Relaxed point defects in MnGaAl2 (P42/mnm)

Each is one defect in a periodic cell, named by the atoms that it adds and removes. Nearby atoms may have rearranged, and its site needn't be the most stable one. Unless it was free, the lattice is the bulk crystal's, which may come from another functional.

One Mn vacancy (Al32Ga16Mn15, net moment 2.5 μB), relaxed in r2SCAN:
63
Lattice="-6.2257 -6.2257 6.7193 6.2257 -6.2257 6.7193 -24.9028 0 13.4386" pbc="T T T"
Al -1.001 -1.001 1.706
Ga -0.009 -3.099 3.348
Mn -5.335 -0.887 3.373
Al -7.27 -1.019 4.965
Al -2.149 -4.112 5.155
Al -4.112 -2.149 5.155
Ga -3.158 -6.212 6.719
Ga -6.212 -3.158 6.719
Mn -8.473 -2.223 6.719
Al -8.331 -4.121 8.33
Al -5.14 -5.14 8.399
Al -10.358 -2.08 8.352
Al -13.447 -0.996 8.442
Al -1.019 -7.27 8.473
Ga -3.126 -6.178 10.02
Ga 0.048 -9.352 10.138
Mn -5.346 -7.095 10.052
Ga -9.325 -6.235 10.067
Mn -7.095 -5.346 10.052
Ga -12.46 -3.099 10.091
Al -7.222 -7.222 11.716
Al -11.427 -5.207 11.689
Al -19.696 -1.045 11.685
Al -2.105 -10.347 11.828
Al -4.132 -8.306 11.806
Al -14.55 -4.132 11.821
Al -16.583 -2.099 11.821
Mn -4.012 -10.219 13.439
Ga -6.241 -9.344 13.439
Mn -8.429 -8.429 13.439
Ga -15.568 -6.224 13.439
Ga -9.344 -6.241 13.439
Mn -16.449 -3.998 13.439
Ga -18.675 -3.117 13.439
Mn -20.9 -2.247 13.439
Al -8.374 -10.338 15.003
Al -10.338 -8.374 15.003
Al -22.798 -2.105 15.049
Al -20.757 -4.132 15.071
Al -5.207 -11.427 15.188
Al -13.496 -7.245 15.193
Al -17.641 -5.19 15.206
Ga -12.403 -9.352 16.739
Mn -7.113 -11.561 16.785
Mn -17.797 -7.095 16.826
Mn -11.561 -7.113 16.785
Ga -21.776 -6.235 16.81
Mn -25.79 -5.335 16.812
Mn -19.546 -5.346 16.826
Ga -15.578 -6.178 16.857
Al -11.415 -11.415 18.391
Al -23.884 -5.201 18.409
Al -14.531 -10.358 18.525
Al -16.573 -8.331 18.548
Al -19.678 -7.227 18.452
Mn -16.445 -10.238 20.158
Ga -18.679 -9.353 20.158
Mn -20.908 -8.457 20.158
Ga -21.805 -6.227 20.158
Al -20.776 -10.357 21.775
Al -22.809 -8.325 21.775
Al -17.653 -11.433 21.907
Al -23.817 -11.365 25.197
